Relaxed structures from a DFT study of interstitial Mo at the 30° Shockley partial in Si (Fd-3m)

They can include metastable forms and reference structures, such as a clean host or a free molecule. Learned potentials proposed many of the starting structures, and made any amorphous part.

The defect in the dipole's cell (MoSi576), relaxed in r2SCAN:
577
Lattice="20.5541 -18.8822 0.9265 19.5229 18.8822 -0.7957 0 0 15.3992" pbc="T T T"
Si 11.991 9.028 -0.32
Si 27.568 9.824 -0.265
Si 25.383 6.671 -0.176
Si 25.363 9.02 -0.184
Si 14.231 9.813 -0.202
Si 14.261 12.182 -0.177
Si 16.551 3.533 -0.085
Si 23.227 3.529 -0.075
Si 16.5 5.889 -0.15
Si 23.173 5.882 -0.126
Si 18.726 6.668 -0.123
Si 18.707 9.025 -0.136
Si 20.932 9.807 -0.133
Si 20.941 12.163 -0.102
Si 23.161 12.949 -0.13
Si 16.504 12.954 -0.111
Si 23.195 15.305 -0.063
Si 21.019 2.741 -0.048
Si 16.565 15.313 -0.038
Si 18.806 16.107 -0.014
Si 12.38 -0.411 0.141
Si 18.915 -0.397 0.081
Si 14.552 0.389 0.068
Si 21.119 0.387 0.059
Si 25.771 -2.753 0.249
Si 12.423 -2.779 0.266
Si 28.08 -6.702 0.413
Si 10.289 -6.036 0.436
Si 10.285 -3.727 0.437
Si 30.345 -3.399 0.428
Si 30.341 -5.87 0.546
Si 8.049 -6.727 0.556
Si 5.879 -2.774 0.673
Si 32.618 -2.731 0.822
Si 5.953 -0.393 0.851
Si 3.788 0.408 0.943
Si 39.553 -0.407 1.069
Si 37.363 0.399 1.122
Si 4.065 2.763 1.165
Si 6.333 3.527 1.246
Si 32.818 -0.383 1.281
Si 6.377 5.891 1.321
Si 33.116 3.608 1.434
Si 33.134 5.947 1.48
Si 8.627 6.643 1.521
Si 30.908 2.869 1.65
Si 28.701 6.716 1.607
Si 28.689 9.054 1.631
Si 10.873 9.835 1.578
Si 9.187 -0.625 1.718
Si 10.951 2.693 1.682
Si 13.136 5.88 1.682
Si 26.506 5.896 1.736
Si 15.356 9.033 1.737
Si 24.351 2.743 1.849
Si 13.174 3.516 1.763
Si 26.549 3.542 1.785
Si 19.843 5.881 1.811
Si 15.367 6.67 1.759
Si 22.061 6.664 1.8
Si 22.039 9.017 1.788
Si 17.59 9.811 1.785
Si 24.255 9.8 1.751
Si 24.256 12.148 1.777
Si 17.609 12.17 1.816
Si 19.839 12.954 1.832
Si 28.828 -0.383 1.946
Si 24.476 0.389 1.936
Si 17.68 2.745 1.863
Si 19.897 3.527 1.867
Si 19.89 15.311 1.904
Si 22.115 16.107 1.886
Si 15.598 -0.4 2.041
Si 22.271 -0.4 1.977
Si 11.247 0.367 2.038
Si 17.802 0.392 2.003
Si 17.966 -16.115 2.097
Si 20.192 -15.319 2.08
Si 20.179 -3.535 2.112
Si 15.726 -2.754 2.127
Si 22.397 -2.752 2.115
Si 20.241 -12.961 2.152
Si 15.822 -12.158 2.205
Si 22.471 -12.178 2.168
Si 15.822 -9.809 2.23
Si 22.489 -9.818 2.197
Si 18.038 -9.026 2.193
Si 24.723 -9.04 2.244
Si 18.013 -6.673 2.18
Si 24.715 -6.677 2.223
Si 13.571 -5.906 2.243
Si 20.229 -5.889 2.171
Si 13.528 -3.553 2.192
Si 26.907 -3.525 2.214
Si 11.388 -9.066 2.349
Si 26.947 -5.882 2.294
Si 9.171 -2.885 2.329
Si 29.126 -2.71 2.292
Si 30.89 0.608 2.26
Si 29.199 -9.858 2.402
Si 11.376 -6.728 2.371
Si 31.464 -6.66 2.494
Si 6.944 -5.957 2.501
Si 6.963 -3.618 2.547
Si 33.715 -5.901 2.671
Si 33.754 -3.54 2.74
Si 7.258 0.364 2.699
Si 36.02 -2.773 2.82
Si 2.718 -0.406 2.862
Si 0.528 0.399 2.914
Si 36.291 -0.417 3.039
Si 34.124 0.381 3.128
Si 7.479 2.705 3.153
Si 34.2 2.763 3.308
Si 32.028 6.716 3.424
Si 9.749 3.432 3.539
Si 29.793 3.715 3.54
Si 9.754 5.823 3.48
Si 29.789 6.024 3.543
Si 11.993 9.032 3.536
Si 11.988 6.65 3.579
Si 27.583 9.81 3.584
Si 14.319 2.735 3.728
Si 27.653 2.771 3.712
Si 16.495 5.886 3.701
Si 23.183 5.883 3.722
Si 18.721 6.666 3.727
Si 25.394 6.674 3.669
Si 18.707 9.024 3.712
Si 25.369 9.024 3.664
Si 14.233 9.814 3.653
Si 20.931 9.808 3.716
Si 14.259 12.182 3.685
Si 20.948 12.165 3.745
Si 16.5 12.956 3.746
Si 23.17 12.951 3.718
Si 27.694 0.404 3.839
Si 21.027 2.743 3.8
Si 16.544 3.527 3.767
Si 23.235 3.529 3.772
Si 16.551 15.315 3.822
Si 23.218 15.309 3.782
Si 18.791 16.107 3.843
Si 18.955 -0.395 3.919
Si 25.523 -0.398 3.909
Si 14.44 0.386 3.949
Si 21.159 0.39 3.898
Si 21.277 -16.115 3.998
Si 16.884 -15.314 4.045
Si 23.519 -15.321 4.023
Si 19.056 -2.749 4.025
Si 12.227 -0.429 4.048
Si 16.918 -12.958 4.111
Si 23.576 -12.962 4.097
Si 19.138 -12.172 4.085
Si 19.146 -9.815 4.114
Si 21.37 -9.033 4.118
Si 21.351 -6.676 4.102
Si 16.901 -5.891 4.106
Si 23.577 -5.897 4.13
Si 16.849 -3.539 4.052
Si 23.526 -3.541 4.062
Si 12.417 -2.775 4.123
Si 25.746 -2.745 4.099
Si 25.819 -12.187 4.162
Si 12.509 -9.835 4.245
Si 25.844 -9.82 4.184
Si 14.714 -9.029 4.165
Si 14.692 -6.68 4.156
Si 28.088 -6.657 4.249
Si 28.083 -9.038 4.298
Si 10.246 -5.915 4.293
Si 10.226 -3.554 4.301
Si 30.344 -3.445 4.286
Si 8.047 -6.726 4.408
Si 30.322 -5.831 4.36
Si 5.921 -2.792 4.515
Si 6.133 -0.43 4.638
Si 32.63 -2.732 4.657
Si 3.926 0.392 4.746
Si 30.934 0.61 4.717
Si 32.987 -0.402 5.028
Si 39.494 -0.407 4.959
Si 37.3 0.397 5.023
Si 4.085 2.756 5.004
Si 6.347 3.52 5.078
Si 6.386 5.889 5.162
Si 33.134 3.612 5.253
Si 33.141 5.949 5.324
Si 30.934 2.863 5.371
Si 8.631 6.648 5.365
Si 10.873 9.844 5.432
Si 10.923 2.68 5.547
Si 13.129 5.867 5.533
Si 28.697 6.721 5.505
Si 28.689 9.058 5.505
Si 13.16 3.499 5.616
Si 26.541 3.55 5.635
Si 26.5 5.901 5.593
Si 15.362 6.661 5.611
Si 22.062 6.664 5.645
Si 15.356 9.025 5.588
Si 22.038 9.017 5.636
Si 17.591 9.805 5.635
Si 24.253 9.798 5.599
Si 24.251 12.146 5.631
Si 28.984 -0.354 5.691
Si 17.685 2.746 5.709
Si 24.344 2.747 5.707
Si 19.901 3.529 5.713
Si 19.845 5.883 5.658
Si 17.615 12.165 5.663
Si 19.845 12.952 5.678
Si 19.898 15.31 5.746
Si 22.126 16.108 5.726
Si 15.632 -0.4 5.847
Si 17.828 0.394 5.824
Si 24.442 0.393 5.829
Si 20.183 -15.318 5.937
Si 22.246 -0.401 5.853
Si 17.955 -16.116 5.956
Si 20.236 -12.96 6.004
Si 22.466 -12.173 6.021
Si 22.487 -9.813 6.048
Si 18.039 -9.025 6.044
Si 18.013 -6.672 6.033
Si 20.229 -5.89 6.02
Si 13.535 -3.556 6.041
Si 20.174 -3.536 5.963
Si 15.731 -2.754 5.969
Si 22.39 -2.753 5.967
Si 11.09 0.348 5.988
Si 15.827 -12.155 6.05
Si 15.824 -9.806 6.08
Si 24.721 -9.032 6.096
Si 24.712 -6.669 6.071
Si 13.576 -5.908 6.085
Si 26.945 -5.877 6.145
Si 26.918 -3.509 6.057
Si 29.153 -2.685 6.135
Si 11.389 -9.068 6.174
Si 11.379 -6.731 6.173
Si 29.2 -9.85 6.252
Si 31.445 -6.653 6.32
Si 9.145 -2.874 6.307
Si 6.938 -5.96 6.355
Si 6.945 -3.622 6.426
Si 33.691 -5.894 6.525
Si 33.73 -3.526 6.605
Si 35.995 -2.764 6.68
Si 2.78 -0.405 6.658
Si 0.587 0.399 6.723
Si 7.092 0.394 6.652
Si 36.155 -0.4 6.935
Si 9.142 -0.622 6.962
Si 33.947 0.422 7.041
Si 7.449 2.724 7.023
Si 34.16 2.784 7.166
Si 9.745 5.832 7.333
Si 32.031 6.717 7.271
Si 9.733 3.443 7.394
Si 29.851 3.546 7.376
Si 29.832 5.906 7.385
Si 11.986 6.645 7.428
Si 11.995 9.022 7.379
Si 27.568 9.825 7.435
Si 25.382 6.674 7.521
Si 25.363 9.022 7.515
Si 14.233 9.812 7.501
Si 14.262 12.181 7.524
Si 27.846 0.425 7.629
Si 14.332 2.737 7.575
Si 27.659 2.77 7.553
Si 16.551 3.533 7.615
Si 23.227 3.531 7.625
Si 16.501 5.889 7.551
Si 23.173 5.884 7.573
Si 18.726 6.668 7.577
Si 18.707 9.025 7.564
Si 20.931 9.807 7.567
Si 20.941 12.163 7.598
Si 23.161 12.949 7.57
Si 16.505 12.955 7.587
Si 23.196 15.305 7.636
Si 25.634 -0.391 7.725
Si 21.019 2.742 7.651
Si 16.562 15.314 7.66
Si 18.804 16.107 7.684
Si 21.291 -16.115 7.84
Si 12.381 -0.412 7.841
Si 18.915 -0.397 7.781
Si 14.552 0.389 7.767
Si 21.119 0.388 7.759
Si 16.863 -15.317 7.9
Si 23.531 -15.323 7.863
Si 23.582 -12.963 7.94
Si 19.132 -12.173 7.937
Si 16.841 -3.537 7.904
Si 23.529 -3.534 7.909
Si 19.049 -2.75 7.877
Si 25.753 -2.741 7.939
Si 16.909 -12.959 7.963
Si 25.824 -12.192 8.007
Si 19.146 -9.816 7.965
Si 25.845 -9.823 8.031
Si 14.708 -9.033 8.015
Si 21.37 -9.031 7.969
Si 14.683 -6.683 8.008
Si 21.351 -6.674 7.951
Si 16.893 -5.891 7.956
Si 23.576 -5.891 7.978
Si 12.424 -2.779 7.966
Si 12.495 -9.819 8.094
Si 28.08 -6.656 8.105
Si 10.289 -6.035 8.136
Si 10.286 -3.727 8.137
Si 28.082 -9.037 8.151
Si 30.312 -5.825 8.196
Si 30.325 -3.434 8.152
Si 8.05 -6.726 8.256
Si 5.88 -2.774 8.372
Si 32.599 -2.713 8.532
Si 5.953 -0.392 8.55
Si 3.788 0.409 8.642
Si 39.553 -0.407 8.768
Si 37.363 0.398 8.82
Si 4.065 2.764 8.864
Si 6.333 3.53 8.944
Si 32.825 -0.372 8.98
Si 6.376 5.894 9.02
Si 33.116 3.609 9.132
Si 33.134 5.948 9.179
Si 8.624 6.649 9.22
Si 30.907 2.876 9.347
Si 28.701 6.718 9.307
Si 28.689 9.056 9.331
Si 10.877 9.818 9.28
Si 9.187 -0.625 9.418
Si 10.951 2.693 9.38
Si 13.137 5.88 9.382
Si 26.504 5.902 9.434
Si 15.356 9.033 9.441
Si 24.35 2.746 9.549
Si 13.174 3.516 9.462
Si 26.546 3.551 9.481
Si 19.843 5.882 9.511
Si 15.367 6.67 9.46
Si 22.061 6.664 9.5
Si 22.039 9.017 9.488
Si 17.589 9.811 9.486
Si 24.255 9.8 9.451
Si 24.256 12.148 9.477
Si 17.607 12.17 9.517
Si 19.838 12.954 9.531
Si 28.829 -0.374 9.635
Si 24.479 0.392 9.635
Si 17.68 2.745 9.563
Si 19.898 3.527 9.567
Si 19.889 15.311 9.602
Si 22.115 16.107 9.585
Si 15.598 -0.399 9.741
Si 22.274 -0.398 9.674
Si 11.247 0.367 9.737
Si 17.802 0.392 9.703
Si 17.966 -16.114 9.796
Si 20.191 -15.319 9.779
Si 20.178 -3.534 9.811
Si 15.727 -2.753 9.828
Si 22.395 -2.751 9.814
Si 20.241 -12.961 9.851
Si 15.823 -12.157 9.904
Si 22.471 -12.177 9.868
Si 15.822 -9.808 9.929
Si 22.489 -9.817 9.897
Si 18.038 -9.025 9.892
Si 24.721 -9.036 9.945
Si 18.014 -6.672 9.879
Si 24.705 -6.674 9.917
Si 13.571 -5.905 9.943
Si 20.23 -5.889 9.867
Si 13.528 -3.552 9.892
Si 26.895 -3.519 9.897
Si 11.389 -9.065 10.048
Si 26.929 -5.873 9.996
Si 9.171 -2.885 10.028
Si 29.113 -2.7 10.005
Si 30.891 0.615 9.952
Si 29.194 -9.848 10.108
Si 11.376 -6.727 10.071
Si 31.479 -6.686 10.117
Si 6.944 -5.957 10.201
Si 6.963 -3.618 10.247
Si 33.713 -5.895 10.371
Si 33.746 -3.53 10.442
Si 7.257 0.364 10.398
Si 36.016 -2.771 10.518
Si 2.717 -0.407 10.56
Si 0.527 0.399 10.613
Si 36.292 -0.416 10.739
Si 34.128 0.386 10.83
Si 7.478 2.705 10.852
Si 34.201 2.766 11.008
Si 32.029 6.717 11.124
Si 9.749 3.431 11.236
Si 29.794 3.719 11.239
Si 9.754 5.821 11.176
Si 29.789 6.027 11.242
Si 11.991 9.028 11.241
Si 11.989 6.647 11.281
Si 27.583 9.809 11.285
Si 14.318 2.736 11.429
Si 27.651 2.783 11.407
Si 16.495 5.885 11.401
Si 23.183 5.882 11.422
Si 18.721 6.666 11.428
Si 25.394 6.674 11.37
Si 18.707 9.024 11.412
Si 25.369 9.024 11.365
Si 14.229 9.816 11.355
Si 20.931 9.808 11.416
Si 14.251 12.186 11.388
Si 20.946 12.165 11.444
Si 16.496 12.955 11.446
Si 23.169 12.951 11.417
Si 27.687 0.419 11.518
Si 21.027 2.743 11.5
Si 16.544 3.527 11.467
Si 23.236 3.528 11.473
Si 16.552 15.315 11.518
Si 23.217 15.308 11.481
Si 18.791 16.107 11.541
Si 18.957 -0.395 11.618
Si 25.524 -0.401 11.607
Si 14.44 0.386 11.649
Si 21.162 0.39 11.597
Si 21.276 -16.115 11.697
Si 16.885 -15.313 11.745
Si 23.518 -15.322 11.722
Si 19.058 -2.748 11.726
Si 12.227 -0.429 11.747
Si 16.918 -12.957 11.811
Si 23.576 -12.963 11.796
Si 19.138 -12.171 11.785
Si 19.145 -9.815 11.814
Si 21.369 -9.033 11.818
Si 21.345 -6.676 11.802
Si 16.903 -5.891 11.805
Si 23.569 -5.892 11.821
Si 16.85 -3.538 11.752
Si 23.527 -3.537 11.76
Si 12.416 -2.775 11.823
Si 25.75 -2.752 11.786
Si 25.818 -12.188 11.862
Si 12.51 -9.834 11.944
Si 25.847 -9.82 11.883
Si 14.714 -9.028 11.864
Si 14.693 -6.679 11.856
Si 28.076 -6.662 11.924
Si 30.386 -3.451 11.945
Si 28.085 -9.035 12.013
Si 10.246 -5.915 11.993
Si 30.378 -5.853 11.962
Si 10.226 -3.555 12
Si 8.047 -6.726 12.108
Si 5.92 -2.793 12.214
Si 6.133 -0.431 12.337
Si 32.639 -2.727 12.368
Si 3.925 0.39 12.446
Si 30.949 0.618 12.404
Si 32.994 -0.399 12.732
Si 39.493 -0.407 12.658
Si 37.301 0.398 12.723
Si 4.083 2.754 12.703
Si 6.346 3.517 12.778
Si 6.384 5.884 12.86
Si 33.137 3.614 12.955
Si 33.142 5.951 13.025
Si 30.937 2.867 13.069
Si 8.631 6.636 13.063
Si 10.863 9.839 13.134
Si 10.923 2.679 13.246
Si 13.127 5.868 13.235
Si 28.698 6.72 13.206
Si 28.689 9.057 13.205
Si 13.159 3.5 13.317
Si 26.541 3.547 13.337
Si 26.5 5.9 13.294
Si 15.361 6.662 13.31
Si 22.063 6.664 13.346
Si 15.356 9.025 13.287
Si 22.038 9.016 13.336
Si 17.59 9.806 13.334
Si 24.253 9.797 13.3
Si 24.251 12.145 13.33
Si 28.982 -0.313 13.373
Si 17.685 2.746 13.408
Si 24.346 2.742 13.408
Si 19.901 3.528 13.414
Si 19.845 5.882 13.358
Si 17.613 12.165 13.363
Si 19.843 12.952 13.378
Si 19.897 15.31 13.445
Si 22.125 16.107 13.425
Si 15.633 -0.4 13.546
Si 17.828 0.394 13.523
Si 24.446 0.388 13.53
Si 20.183 -15.319 13.636
Si 22.248 -0.401 13.553
Si 17.955 -16.115 13.656
Si 20.235 -12.962 13.704
Si 15.828 -12.153 13.75
Si 22.464 -12.177 13.721
Si 22.483 -9.818 13.747
Si 18.04 -9.024 13.744
Si 18.014 -6.672 13.733
Si 20.23 -5.889 13.722
Si 13.535 -3.556 13.741
Si 20.179 -3.535 13.664
Si 26.906 -3.497 13.743
Si 15.732 -2.754 13.669
Si 22.396 -2.753 13.669
Si 11.09 0.348 13.688
Si 15.824 -9.805 13.78
Si 24.721 -9.049 13.798
Si 24.675 -6.685 13.774
Si 13.576 -5.908 13.785
Si 26.885 -5.902 13.839
Si 29.18 -2.61 13.831
Si 29.202 -9.868 13.947
Si 11.389 -9.068 13.874
Si 11.38 -6.732 13.872
Mo 29.206 -5.056 13.895
Si 31.464 -6.671 14.009
Si 9.145 -2.874 14.006
Si 6.937 -5.96 14.055
Si 6.944 -3.623 14.126
Si 33.689 -5.884 14.231
Si 33.748 -3.524 14.299
Si 36.005 -2.762 14.379
Si 2.779 -0.406 14.358
Si 0.586 0.398 14.423
Si 7.092 0.393 14.352
Si 36.155 -0.398 14.636
Si 9.142 -0.622 14.662
Si 33.947 0.423 14.747
Si 7.449 2.723 14.722
Si 34.161 2.785 14.868
Si 9.746 5.827 15.033
Si 32.031 6.715 14.972
Si 9.733 3.44 15.094
Si 29.853 3.541 15.077
Si 29.832 5.903 15.085
Si 11.984 6.649 15.131
Si 27.842 0.413 15.338
Si 14.332 2.736 15.275
Si 27.662 2.762 15.254
Si 25.632 -0.403 15.43
Si 21.289 -16.116 15.54
Si 16.864 -15.316 15.6
Si 23.529 -15.326 15.563
Si 23.58 -12.967 15.64
Si 19.132 -12.173 15.637
Si 16.842 -3.537 15.603
Si 23.538 -3.532 15.612
Si 19.05 -2.75 15.577
Si 16.91 -12.959 15.663
Si 25.823 -12.2 15.707
Si 19.146 -9.816 15.664
Si 25.846 -9.833 15.732
Si 14.708 -9.033 15.715
Si 21.37 -9.032 15.67
Si 14.682 -6.683 15.708
Si 21.349 -6.674 15.655
Si 16.893 -5.891 15.657
Si 23.574 -5.889 15.692
Si 12.494 -9.82 15.794
Si 28.088 -9.065 15.839
